Relaxed structures: Sc6TeO12

Films of Sc6TeO12 were cut with (11-20) or (10-11) faces. Each has the bulk's composition, and bare surfaces. The in-plane lattice was held at the bulk's, and all atoms relaxed.

Sc6TeO12 (R-3), relaxed in HSE06:
{"group": "R-3", "cell": {"a": 9.245, "c": 8.721}, "sites": [["O", "18f", 0.0248, 0.8065, 0.396], ["O", "18f", 0.0265, 0.84, 0.8822], ["Sc", "18f", 0.0335, 0.7851, 0.64], ["Te", "3a", 0, 0, 0]]}

Sc6TeO12 (R-3), relaxed in r2SCAN+D3(BJ)-ATM:
{"group": "R-3", "cell": {"a": 9.231, "c": 8.716}, "sites": [["O", "18f", 0.0254, 0.8072, 0.3958], ["O", "18f", 0.0295, 0.8408, 0.8821], ["Sc", "18f", 0.0344, 0.7851, 0.64], ["Te", "3a", 0, 0, 0]]}

The (11-20) surface of Sc6TeO12 (R-3), 9.2 Å film, relaxed in HSE06:
38
Lattice="6.0777 -0.0028 0 -1.9027 7.6596 0 0 0 21.8928" pbc="T T F"
O 1.019 6.698 6.787
Sc 3.779 0.922 6.85
O 4.726 2.667 7.112
O 2.045 1.41 7.513
O 4.442 5.323 7.59
Sc -0.807 7.263 7.614
Sc 2.298 5.566 7.903
O 3.243 7.614 7.859
O 0.874 4.059 8.133
Te -0.945 3.807 8.54
O 3.296 3.682 9.206
Sc 1.836 2.122 9.423
O 1.073 0.066 9.53
O -0.332 2.366 9.697
O 2.074 6.174 9.771
Sc 5.157 0.294 10.097
O -0.714 4.863 10.184
O 3.295 0.906 10.54
Sc 0.284 6.72 10.851
Sc 2.939 4.766 11.042
O 1.831 2.921 11.353
O 3.938 6.624 11.709
Sc -0.03 3.533 11.796
O 1.149 5.313 12.122
O 5.458 1.461 12.196
O 4.053 3.761 12.363
Sc 3.29 1.705 12.47
O 1.83 0.145 12.686
Te -0.006 0.023 13.353
O 2.35 7.427 13.76
O -0.02 3.872 14.034
Sc 0.925 5.921 13.99
Sc 4.03 4.223 14.279
O -1.219 6.164 14.302
O 3.081 2.417 14.38
O 0.4 1.16 14.781
Sc 1.347 2.905 15.043
O 2.205 4.788 15.106

The (11-20) surface of Sc6TeO12 (R-3), 9.2 Å film, relaxed in PBEsol:
38
Lattice="6.0624 0.0001 0 -1.8943 7.6442 0 0 0 21.8928" pbc="T T F"
Sc 3.76 0.905 6.846
O 1.01 6.673 6.806
O 4.717 2.644 7.094
O 2.035 1.415 7.512
O 4.425 5.327 7.569
Sc -0.807 7.259 7.626
Sc 2.302 5.559 7.919
O 3.225 7.603 7.888
O 0.902 4.03 8.145
Te 5.121 3.796 8.531
O 3.265 3.686 9.198
Sc 1.823 2.119 9.427
O 1.071 0.073 9.531
O -0.329 2.352 9.72
O 2.061 6.166 9.781
Sc 5.137 0.289 10.103
O -0.728 4.864 10.2
O 3.279 0.91 10.537
Sc 0.281 6.712 10.859
Sc 2.94 4.754 11.034
O 1.836 2.913 11.356
O 3.949 6.602 11.693
Sc -0.022 3.533 11.79
O 1.16 5.3 12.112
O 5.444 1.47 12.173
O 4.044 3.75 12.362
Sc 3.292 1.703 12.466
O 1.851 0.136 12.695
Te -0.006 0.027 13.361
O 2.319 7.436 13.748
O -0.004 3.863 14.005
Sc 0.919 5.907 13.973
Sc 4.028 4.207 14.267
O -1.204 6.139 14.323
O 3.08 2.408 14.381
O 0.399 1.178 14.799
Sc 1.355 2.917 15.047
O 2.211 4.793 15.087

The (11-20) surface of Sc6TeO12 (R-3), 9.2 Å film, relaxed in r2SCAN:
38
Lattice="6.0843 -0.0009 0 -1.9023 7.6705 0 0 0 21.8928" pbc="T T F"
Sc 3.781 0.921 6.832
O 1.018 6.7 6.785
O 4.734 2.667 7.101
O 2.046 1.42 7.5
O 4.451 5.336 7.58
Sc -0.808 7.279 7.608
Sc 2.305 5.571 7.902
O 3.242 7.632 7.864
O 0.887 4.052 8.139
Te -0.945 3.81 8.534
O 3.293 3.691 9.199
Sc 1.834 2.13 9.418
O 1.076 0.069 9.525
O -0.335 2.366 9.705
O 2.072 6.183 9.769
Sc 5.159 0.296 10.095
O -0.721 4.875 10.189
O 3.297 0.911 10.537
Sc 0.281 6.731 10.853
Sc 2.949 4.774 11.04
O 1.836 2.923 11.356
O 3.952 6.63 11.704
Sc -0.025 3.539 11.798
O 1.159 5.322 12.123
O 5.468 1.468 12.188
O 4.057 3.766 12.368
Sc 3.299 1.704 12.475
O 1.84 0.144 12.694
Te -0.006 0.025 13.358
O 2.343 7.453 13.754
O -0.011 3.873 14.028
Sc 0.925 5.934 13.991
Sc 4.039 4.226 14.285
O -1.22 6.168 14.313
O 3.087 2.415 14.393
O 0.399 1.168 14.792
Sc 1.352 2.914 15.061
O 2.213 4.805 15.108

The (11-20) surface of Sc6TeO12 (R-3), 9.2 Å film, relaxed in r2SCAN+D3(BJ)-ATM:
38
Lattice="6.0702 -0.0008 0 -1.8979 7.6528 0 0 0 21.8928" pbc="T T F"
Sc 3.772 0.919 6.833
O 1.014 6.682 6.786
O 4.728 2.66 7.102
O 2.039 1.42 7.501
O 4.441 5.324 7.581
Sc -0.807 7.263 7.611
Sc 2.301 5.556 7.906
O 3.232 7.615 7.871
O 0.889 4.039 8.145
Te -0.943 3.801 8.537
O 3.285 3.681 9.199
Sc 1.829 2.125 9.42
O 1.074 0.069 9.526
O -0.336 2.36 9.709
O 2.065 6.168 9.771
Sc 5.146 0.294 10.097
O -0.723 4.866 10.189
O 3.288 0.91 10.537
Sc 0.279 6.715 10.854
Sc 2.944 4.763 11.038
O 1.833 2.915 11.356
O 3.946 6.612 11.703
Sc -0.025 3.532 11.796
O 1.158 5.31 12.122
O 5.458 1.465 12.184
O 4.047 3.756 12.367
Sc 3.293 1.701 12.473
O 1.837 0.144 12.694
Te -0.006 0.026 13.355
O 2.334 7.439 13.747
O -0.008 3.863 14.022
Sc 0.922 5.922 13.987
Sc 4.031 4.215 14.282
O -1.218 6.154 14.312
O 3.082 2.406 14.392
O 0.394 1.165 14.791
Sc 1.35 2.907 15.06
O 2.209 4.797 15.107

The (10-11) surface of Sc6TeO12 (R-3), 11.8 Å film, relaxed in HSE06:
38
Lattice="6.0777 -0.0018 0 -0.9514 6.0027 0 0 0 23.8466" pbc="T T F"
O 0.852 4.291 6.5
O 3.365 5.772 6.598
Sc 5.229 5 6.896
O 0.395 1.162 7.247
Sc 4.413 1.493 7.489
O 4.077 3.455 7.724
Sc 2.199 4.581 7.811
O 2.813 0.735 8.557
O -0.311 5.272 8.912
Te 1.019 1.139 9.037
O 1.331 2.989 9.195
O 5.228 1.526 9.484
Sc 4.77 3.685 9.858
O 3.074 4.782 9.976
O 1.577 0.963 10.832
Sc 3.763 0.585 10.898
Sc 1.902 3.519 11.231
O 3.728 2.64 11.406
O -0.125 4.033 11.474
O 5.197 0.692 12.441
O 2.021 5.303 12.373
Sc -0.006 5.817 12.615
Sc 5.162 2.747 12.948
O 1.27 2.371 13.015
O 4.9 4.553 13.871
Sc 3.204 5.65 13.988
O 3.698 1.806 14.363
O 1.516 0.344 14.652
Te 1.829 2.195 14.81
O 2.207 4.065 14.934
O 0.034 2.598 15.29
Sc -0.303 4.755 16.035
O 3.897 5.879 16.123
Sc 4.512 1.839 16.358
O 2.452 2.172 16.599
Sc 2.745 4.334 16.951
O 4.609 3.563 17.249
O 1.044 5.045 17.347

The (10-11) surface of Sc6TeO12 (R-3), 11.8 Å film, relaxed in PBEsol:
38
Lattice="6.0624 0.0001 0 -0.9471 5.988 0 0 0 23.8466" pbc="T T F"
O 0.848 4.269 6.507
O 3.346 5.763 6.591
Sc 5.208 4.984 6.909
O 0.392 1.154 7.232
Sc 4.405 1.497 7.486
O 4.056 3.457 7.735
Sc 2.186 4.589 7.825
O 2.833 0.728 8.574
O -0.29 5.237 8.913
Te 1.018 1.141 9.041
O 1.322 3.01 9.199
O 5.194 1.522 9.485
Sc 4.757 3.668 9.862
O 3.071 4.769 9.98
Sc 3.748 0.583 10.902
O 1.58 0.976 10.854
Sc 1.9 3.512 11.228
O 3.723 2.637 11.413
O -0.125 4.03 11.476
O 5.181 0.69 12.433
O 2.019 5.285 12.371
Sc -0.005 5.802 12.619
Sc 5.156 2.743 12.945
O 1.262 2.351 12.992
O 4.886 4.545 13.867
Sc 3.2 5.646 13.985
O 3.71 1.804 14.361
O 1.52 0.316 14.648
Te 1.824 2.186 14.806
O 2.184 4.078 14.934
O 0.009 2.598 15.273
Sc -0.291 4.726 16.022
O 3.901 5.858 16.111
Sc 4.499 1.83 16.36
O 2.45 2.173 16.615
Sc 2.749 4.331 16.938
O 4.611 3.552 17.256
O 1.046 5.045 17.34

The (10-11) surface of Sc6TeO12 (R-3), 11.8 Å film, relaxed in r2SCAN:
38
Lattice="6.0843 -0.0006 0 -0.9512 6.0095 0 0 0 23.8466" pbc="T T F"
O 0.851 4.282 6.494
O 3.359 5.779 6.584
Sc 5.23 5.003 6.888
O 0.397 1.162 7.232
Sc 4.417 1.498 7.475
O 4.076 3.464 7.722
Sc 2.193 4.594 7.816
O 2.826 0.742 8.562
O -0.293 5.269 8.905
Te 1.019 1.142 9.032
O 1.322 3.003 9.19
O 5.227 1.522 9.48
Sc 4.78 3.685 9.854
O 3.081 4.787 9.97
O 1.578 0.972 10.837
Sc 3.765 0.586 10.894
Sc 1.905 3.52 11.229
O 3.734 2.644 11.408
O -0.126 4.043 11.474
O 5.202 0.693 12.439
O 2.026 5.305 12.373
Sc -0.004 5.828 12.618
O 1.274 2.366 13.009
Sc 5.171 2.752 12.953
O 4.904 4.56 13.876
Sc 3.204 5.662 13.993
O 3.709 1.816 14.367
O 1.529 0.335 14.657
Te 1.832 2.196 14.814
O 2.193 4.079 14.942
O 0.026 2.597 15.285
Sc -0.292 4.754 16.03
O 3.908 5.883 16.124
Sc 4.518 1.839 16.371
O 2.454 2.176 16.614
Sc 2.755 4.344 16.959
O 4.626 3.568 17.262
O 1.05 5.066 17.353

The (10-11) surface of Sc6TeO12 (R-3), 11.8 Å film, relaxed in r2SCAN+D3(BJ)-ATM:
38
Lattice="6.0702 -0.0005 0 -0.949 5.9956 0 0 0 23.8466" pbc="T T F"
O 0.846 4.261 6.501
O 3.345 5.766 6.587
Sc 5.216 4.991 6.893
O 0.398 1.159 7.237
Sc 4.406 1.496 7.478
O 4.062 3.458 7.731
Sc 2.183 4.583 7.828
O 2.822 0.743 8.571
O -0.286 5.254 8.908
Te 1.016 1.14 9.038
O 1.312 3 9.195
O 5.212 1.515 9.484
Sc 4.771 3.674 9.857
O 3.073 4.775 9.971
O 1.573 0.973 10.841
Sc 3.755 0.584 10.895
Sc 1.899 3.51 11.23
O 3.726 2.638 11.41
O -0.126 4.035 11.475
O 5.19 0.692 12.436
O 2.022 5.291 12.372
Sc -0.003 5.816 12.616
O 1.272 2.358 13.005
Sc 5.16 2.745 12.952
O 4.893 4.55 13.875
Sc 3.196 5.652 13.99
O 3.703 1.815 14.363
O 1.533 0.331 14.652
Te 1.829 2.191 14.809
O 2.182 4.072 14.938
O 0.023 2.587 15.276
Sc -0.287 4.743 16.019
O 3.904 5.868 16.116
Sc 4.509 1.834 16.369
O 2.447 2.171 16.61
Sc 2.751 4.335 16.954
O 4.621 3.56 17.259
O 1.05 5.065 17.346
